Relaxed surfaces of BaCaSn6 (P4/mmm)

Miller indices refer to the conventional cell with roughly a = 4.8 Å, c = 9.7 Å. A slab's termination, or an adsorbate's site, needn't be the most stable one. Unless it was free, the lattice is the bulk crystal's, which may come from another functional.

A (112) slab (4 Ba, 4 Ca and 24 Sn atoms), relaxed in r2SCAN with the first 16 atoms held:
32
Lattice="6.8886 0 0 0 11.8615 0 0 0 24.3537" pbc="T T F"
Sn 1.722 2.796 10.704
Sn 5.166 2.796 10.704
Sn 0 5.861 10.775
Ba 3.444 5.861 10.775
Sn 1.722 8.925 10.846
Sn 5.166 8.925 10.846
Ca 0 11.791 10.775
Sn 3.444 11.791 10.775
Sn 1.722 0.795 13.508
Sn 5.166 0.795 13.508
Ba 0 3.86 13.579
Sn 3.444 3.86 13.579
Sn 1.722 6.925 13.65
Sn 5.166 6.925 13.65
Sn 0 9.791 13.579
Ca 3.444 9.791 13.579
Ba 0 7.824 7.82
Sn 0 1.931 8.057
Ca 3.444 1.92 8.066
Sn 1.481 4.561 8.076
Sn 5.408 4.561 8.076
Sn 1.898 10.864 8.143
Sn 4.99 10.864 8.143
Sn 3.444 8.305 8.214
Sn 0 1.416 16.14
Sn 1.546 10.718 16.21
Sn 5.343 10.718 16.21
Sn 1.963 5.16 16.277
Sn 4.925 5.16 16.277
Ca 0 7.801 16.288
Sn 3.444 7.79 16.296
Ba 3.444 1.897 16.534

A (001) slab (2 Ba, 2 Ca and 12 Sn atoms), relaxed in r2SCAN with the first 8 atoms held:
16
Lattice="4.871 0 0 0 4.871 0 0 0 32.5761" pbc="T T F"
Sn 2.435 0 12.484
Sn 0 2.435 12.484
Ba 0 0 15.02
Sn 2.435 2.435 15.02
Sn 2.435 0 17.556
Sn 0 2.435 17.556
Ca 0 0 19.848
Sn 2.435 2.435 19.848
Sn 2.435 0 7.755
Sn 0 2.435 7.755
Sn 2.435 2.435 9.877
Ca 0 0 10.25
Sn 2.435 0 22.195
Sn 0 2.435 22.195
Sn 2.435 2.435 24.204
Ba 0 0 24.847

A (113) slab (5 Ba, 5 Ca and 30 Sn atoms), relaxed in r2SCAN with the first 14 atoms held:
40
Lattice="6.8886 0 0 3.4443 14.1425 0 0 0 26.8812" pbc="T T F"
Sn 3.444 6.593 11.926
Ba 6.889 6.593 11.926
Sn 5.166 9.583 12.603
Sn 8.611 9.583 12.603
Ca 3.444 12.406 13.102
Sn 6.889 12.406 13.102
Sn 1.722 1.087 13.601
Sn 5.166 1.087 13.601
Ba 3.444 4.077 14.278
Sn 6.889 4.077 14.278
Sn 1.722 7.066 14.955
Sn 5.166 7.066 14.955
Sn 3.444 9.89 15.454
Ca 6.889 9.89 15.454
Sn 1.513 0.074 8.164
Sn 5.374 0.07 8.162
Sn 3.438 3.031 8.385
Ca 6.881 3.109 8.436
Sn 1.959 5.667 9.004
Sn 4.911 5.673 9.018
Ba 3.44 9.034 9.385
Sn 6.885 9.599 9.871
Sn 5.232 12.068 10.265
Sn 8.542 12.067 10.265
Sn 6.887 0.825 10.752
Ca 3.443 0.741 10.877
Sn 1.791 3.571 11.244
Sn 5.096 3.567 11.245
Sn 5.147 12.716 15.972
Sn 8.633 12.716 15.971
Sn 3.447 1.099 16.272
Ba 6.893 1.697 16.776
Sn 1.496 4.944 17.212
Sn 5.404 4.94 17.206
Ca 3.448 7.513 17.748
Sn 6.893 7.451 17.793
Sn 5.005 10.385 18.269
Sn 8.779 10.384 18.269
Sn 3.447 12.888 18.686
Ba 6.892 13.233 19.105

A (111) slab (8 Ba, 8 Ca and 48 Sn atoms), relaxed in r2SCAN with the first 20 atoms held:
64
Lattice="10.8152 0 0 -4.3876 13.0598 0 0 0 28.7764" pbc="T T F"
Sn 4.163 3.215 12.684
Sn 3.066 6.48 12.684
Sn 1.969 9.745 12.684
Sn 0.872 13.01 12.684
Ca 2.117 0.711 13.536
Sn 1.02 3.976 13.536
Ca -0.077 7.241 13.536
Sn -1.174 10.506 13.536
Sn 9.789 1.472 14.388
Sn 8.692 4.737 14.388
Sn 7.595 8.002 14.388
Sn 6.498 11.267 14.388
Ba 6.428 2.159 15.158
Sn 5.331 5.424 15.158
Ba 4.234 8.689 15.158
Sn 3.137 11.954 15.158
Sn 3.066 2.847 15.928
Sn 1.969 6.112 15.928
Sn 0.872 9.377 15.928
Sn -0.224 12.642 15.928
Sn -0.842 8.511 8.137
Sn -2.096 12.328 8.124
Ba 6.343 9.408 8.413
Ba 8.462 2.847 8.456
Sn 8.176 6.32 8.749
Sn 5.975 12.981 8.75
Sn 3.825 6.976 9.511
Sn 5.117 3.308 9.625
Sn 2.9 9.791 9.572
Sn 6.084 0.519 9.7
Sn 3.05 1.138 10.264
Sn 0.904 7.488 10.277
Ca 2.092 4.333 10.419
Ca -0.108 10.883 10.354
Sn -3.244 11.673 10.947
Sn -2.142 8.346 10.953
Sn -0.004 1.909 11.086
Sn -1.039 5.05 11.059
Sn 4.907 8.899 11.686
Sn 7.381 2.485 11.777
Ba 6.424 5.817 11.844
Ba 4.252 12.297 11.832
Ca -2.202 10.153 16.517
Sn 1.058 0.395 16.677
Ca -0.031 3.616 16.677
Sn -1.204 6.832 16.678
Sn 6.666 7.499 17.436
Sn 5.54 11.149 17.407
Sn 8.721 1.134 17.575
Sn 7.59 4.355 17.578
Sn 2.575 8.132 18.261
Sn 5.256 1.731 18.585
Ba 4.191 5.105 18.569
Ba 2.184 11.524 18.565
Sn 2.21 2.192 18.994
Sn 0.684 6.019 19.044
Sn -0.269 8.96 19.028
Sn -1.25 12.302 18.985
Sn 7.421 9.819 19.478
Sn -1.094 3.275 19.833
Ca 0.006 0.006 19.872
Ca 8.451 6.567 19.921
Sn 7.764 1.086 20.58
Sn 6.837 3.8 20.575
